Relaxed structures: P-3m1 Ti2O(01-11) on F-43m InP(110)

6 cells of Ti2O(01-11) on 4 of InP(110), with [10-1-1] along [1-1-2]; the film is strained by +3.6% and −1.9% in the plane and +0.0% along its normal. The learned potential PET-MAD placed the film on the substrate, for up to three pairs of terminations. DFT then relaxed up to 6 Å on each side of the interface, with the rest of the substrate held and the rest of the film rigid, and the same atoms of each slab alone.

The interface (44 In, 36 O, 44 P and 72 Ti atoms), relaxed in r2SCAN+rVV10:
196
Lattice="4.162 5.886 0 -12.4861 5.886 0 0 0 48" pbc="T T F"
P -6.245 4.235 6.616
P -2.083 4.235 6.616
P 2.079 4.235 6.616
P -6.245 10.121 6.616
In -8.327 5.468 7.277
In -4.165 5.468 7.277
In -0.003 5.468 7.277
In -8.327 11.354 7.277
In -2.079 2.93 8.837
In -10.403 8.816 8.837
In -6.24 8.816 8.837
In -2.079 8.816 8.837
P 0.002 1.466 8.937
P -8.322 7.352 8.937
P -4.16 7.352 8.937
P 0.002 7.352 8.937
P -6.242 4.383 10.971
P -2.08 4.383 10.971
P 2.082 4.383 10.971
In -8.322 5.865 11.031
In -4.16 5.865 11.031
In 0.002 5.865 11.031
P -6.242 10.269 10.971
In -8.322 11.752 11.031
P 0 1.472 13.077
In -6.243 2.943 13.077
In -2.081 2.943 13.077
In 2.081 2.943 13.077
P -8.324 7.357 13.077
P -4.162 7.357 13.077
P 0 7.357 13.077
In -6.243 8.829 13.077
In 0 0 15.158
P -6.243 4.415 15.158
P -2.081 4.415 15.158
P 2.081 4.415 15.158
In -8.324 5.886 15.158
In -4.162 5.886 15.158
In 0 5.886 15.158
P -6.243 10.301 15.158
P 0 1.472 17.239
In -6.243 2.943 17.239
In -2.081 2.943 17.239
In 2.081 2.943 17.239
P -8.324 7.357 17.239
P -4.162 7.357 17.239
P 0 7.357 17.239
In -6.243 8.829 17.239
In 0 0 19.32
P -6.243 4.415 19.32
P -2.081 4.415 19.32
P 2.081 4.415 19.32
In -8.324 5.886 19.32
In -4.162 5.886 19.32
In 0 5.886 19.32
P -6.243 10.301 19.32
P 0 1.472 21.401
In -6.243 2.943 21.401
In -2.081 2.943 21.401
In 2.081 2.943 21.401
P -8.324 7.357 21.401
P -4.162 7.357 21.401
P 0 7.357 21.401
In -6.243 8.829 21.401
P -2.099 4.379 23.491
P 2.098 4.36 23.52
P -6.181 4.471 23.483
In -0.002 5.824 23.466
In -8.32 5.859 23.475
In -4.12 5.925 23.468
In 4.119 5.894 23.458
P -6.296 10.336 23.5
P -4.168 7.735 25.237
P 0.032 1.538 25.502
In -2.164 2.872 25.563
In -6.11 3.027 25.587
P -8.331 7.143 25.65
P -0.045 7.237 25.572
In -6.435 8.848 25.579
In -10.318 8.836 25.686
In -4.072 6.573 27.426
P -2.563 4.467 27.466
P 2.019 4.538 27.639
In -6.948 6.049 27.601
In 0.03 0.335 27.677
In -0.367 5.815 27.675
P -6.2 3.383 28.206
P -7.098 9.077 28.267
Ti -8.241 7.524 29.845
Ti -8.932 10.416 29.768
Ti -7.538 4.611 29.932
Ti -1.892 4.622 29.85
Ti -2.681 7.566 29.869
Ti -1.244 1.744 30
Ti 0.861 3.964 30.03
O -9.271 5.744 30.045
Ti -5.446 6.941 29.998
O -2.959 2.788 30.127
Ti -4.687 3.942 30.086
O -3.677 5.737 30.148
O -9.945 8.596 30.106
O 1.9 5.84 30.154
O -4.398 8.716 30.158
Ti -11.065 6.856 30.274
Ti 0.118 6.883 30.307
Ti -6.125 9.875 30.252
Ti -9.646 8.797 32.146
Ti -2.714 2.937 32.189
O -4.533 4 32.224
O 1.033 3.984 32.235
Ti 2.159 5.84 32.155
Ti -8.985 5.85 32.165
Ti -3.397 5.862 32.16
O -5.228 6.928 32.225
Ti -4.098 8.799 32.185
O -10.78 6.937 32.292
O 0.321 6.932 32.313
O -5.932 9.849 32.301
Ti -0.101 2.148 32.44
Ti -0.786 5.031 32.422
Ti -6.33 5.081 32.395
Ti -7.042 7.978 32.39
Ti -1.5 8.034 32.406
Ti -7.752 10.924 32.438
Ti -4.238 4.105 34.38
Ti 1.322 4.093 34.382
Ti -10.475 7.04 34.381
Ti -4.925 7.033 34.38
Ti 0.627 7.044 34.384
Ti -5.626 9.972 34.392
O 0.213 2.217 34.53
O -6.038 5.161 34.514
O -0.477 5.169 34.516
O -6.729 8.099 34.513
O -1.177 8.109 34.52
O -7.423 11.046 34.528
Ti -1.602 3.269 34.687
Ti -7.845 6.212 34.687
Ti -2.296 6.212 34.687
Ti 3.254 6.212 34.687
Ti -8.539 9.155 34.687
Ti -2.989 9.155 34.687
Ti 0.537 2.361 36.63
Ti -5.706 5.304 36.63
Ti -0.157 5.304 36.63
Ti -6.4 8.247 36.63
Ti -0.851 8.247 36.63
Ti -7.094 11.19 36.63
O -0.584 0.443 36.785
O -6.827 3.386 36.785
O -1.278 3.386 36.785
O -7.521 6.329 36.785
O -1.971 6.329 36.785
O -8.214 9.272 36.785
Ti -2.401 1.507 36.924
Ti -8.643 4.45 36.924
Ti -3.094 4.45 36.924
Ti 2.455 4.45 36.924
Ti -9.337 7.393 36.924
Ti -3.788 7.393 36.924
Ti -0.259 0.556 38.868
Ti -6.502 3.499 38.868
Ti -0.953 3.499 38.868
Ti -7.196 6.442 38.868
Ti -1.647 6.442 38.868
Ti -7.889 9.385 38.868
O -2.048 1.631 38.993
O -8.291 4.574 38.993
O -2.742 4.574 38.993
O 2.808 4.574 38.993
O -8.985 7.517 38.993
O -3.435 7.517 38.993
Ti -3.855 2.708 39.175
Ti 1.694 2.708 39.175
Ti -10.098 5.651 39.175
Ti -4.549 5.651 39.175
Ti 1.001 5.651 39.175
Ti -5.242 8.594 39.175
Ti -1.905 1.677 41.043
Ti -8.148 4.62 41.043
Ti -2.599 4.62 41.043
Ti 2.95 4.62 41.043
Ti -8.842 7.563 41.043
Ti -3.293 7.563 41.043
Ti -5.376 3.892 41.309
Ti 0.173 3.893 41.309
Ti -11.619 6.835 41.309
Ti -6.07 6.836 41.309
Ti -0.521 6.836 41.309
Ti -6.764 9.778 41.309
O -3.69 2.763 41.4
O 1.86 2.763 41.4
O -9.933 5.706 41.4
O -4.383 5.706 41.4
O 1.166 5.706 41.4
O -5.077 8.649 41.4

The strained slab of P-3m1 Ti2O(01-11) alone (36 O and 72 Ti atoms), relaxed in r2SCAN+rVV10:
108
Lattice="4.162 5.886 0 -12.4861 5.886 0 0 0 25.6" pbc="T T F"
O -2.934 2.845 7.034
O -9.177 5.789 7.034
O -3.628 5.788 7.034
O 1.922 5.789 7.034
O -9.871 8.732 7.034
O -4.322 8.732 7.034
Ti -1.209 1.72 7.128
Ti -7.453 4.663 7.128
Ti -1.903 4.663 7.128
Ti -8.146 7.606 7.128
Ti -2.597 7.606 7.128
Ti -8.84 10.549 7.128
Ti -4.681 3.964 7.401
Ti 0.868 3.964 7.401
Ti -10.924 6.907 7.401
Ti -5.375 6.907 7.401
Ti 0.175 6.907 7.401
Ti -6.068 9.85 7.401
Ti -2.744 2.927 9.261
Ti -8.986 5.87 9.261
Ti -3.437 5.87 9.261
Ti 2.112 5.87 9.261
Ti -9.68 8.813 9.261
Ti -4.131 8.813 9.261
O -4.536 4.011 9.446
O 1.013 4.011 9.446
O -10.779 6.954 9.446
O -5.23 6.954 9.446
O 0.319 6.954 9.446
O -5.924 9.897 9.446
Ti -0.112 2.135 9.584
Ti -6.355 5.077 9.583
Ti -0.806 5.078 9.584
Ti -7.049 8.021 9.583
Ti -1.5 8.021 9.583
Ti -7.743 10.963 9.584
Ti -4.214 4.123 11.517
Ti 1.335 4.123 11.517
Ti -10.457 7.066 11.517
Ti -4.908 7.066 11.517
Ti 0.642 7.066 11.517
Ti -5.601 10.009 11.517
O 0.215 2.243 11.671
O -6.028 5.186 11.671
O -0.478 5.186 11.671
O -6.721 8.129 11.671
O -1.172 8.129 11.671
O -7.415 11.072 11.671
Ti -1.6 3.295 11.827
Ti -7.843 6.238 11.827
Ti -2.294 6.238 11.827
Ti 3.256 6.238 11.827
Ti -8.537 9.181 11.827
Ti -2.987 9.181 11.827
Ti -5.011 2.387 13.77
Ti 0.539 2.387 13.77
Ti -11.254 5.33 13.77
Ti -5.704 5.33 13.77
Ti -0.155 5.33 13.77
Ti -6.398 8.273 13.77
O -0.582 0.468 13.925
O -6.825 3.411 13.925
O -1.276 3.411 13.925
O -7.519 6.354 13.925
O -1.969 6.354 13.925
O -8.212 9.297 13.925
Ti -2.398 1.533 14.064
Ti -8.641 4.476 14.064
Ti -3.092 4.476 14.064
Ti 2.457 4.476 14.064
Ti -9.335 7.419 14.064
Ti -3.786 7.419 14.064
Ti -0.257 0.582 16.008
Ti -6.5 3.525 16.008
Ti -0.951 3.525 16.008
Ti -7.194 6.468 16.008
Ti -1.644 6.468 16.008
Ti -7.887 9.411 16.008
O -2.046 1.657 16.133
O -8.289 4.6 16.133
O -2.74 4.6 16.133
O 2.81 4.6 16.133
O -8.983 7.543 16.133
O -3.433 7.543 16.133
Ti -3.853 2.734 16.315
Ti 1.696 2.734 16.315
Ti -10.096 5.677 16.315
Ti -4.547 5.677 16.315
Ti 1.003 5.677 16.315
Ti -5.24 8.62 16.315
Ti -1.903 1.702 18.183
Ti -8.146 4.645 18.183
Ti -2.597 4.645 18.183
Ti 2.952 4.645 18.183
Ti -8.84 7.588 18.183
Ti -3.291 7.588 18.183
Ti -5.374 3.918 18.449
Ti 0.175 3.918 18.449
Ti -11.617 6.861 18.449
Ti -6.068 6.861 18.449
Ti -0.519 6.861 18.449
Ti -6.762 9.804 18.449
O -3.688 2.788 18.539
O 1.862 2.789 18.539
O -9.931 5.731 18.539
O -4.381 5.731 18.539
O 1.168 5.732 18.539
O -5.075 8.675 18.539
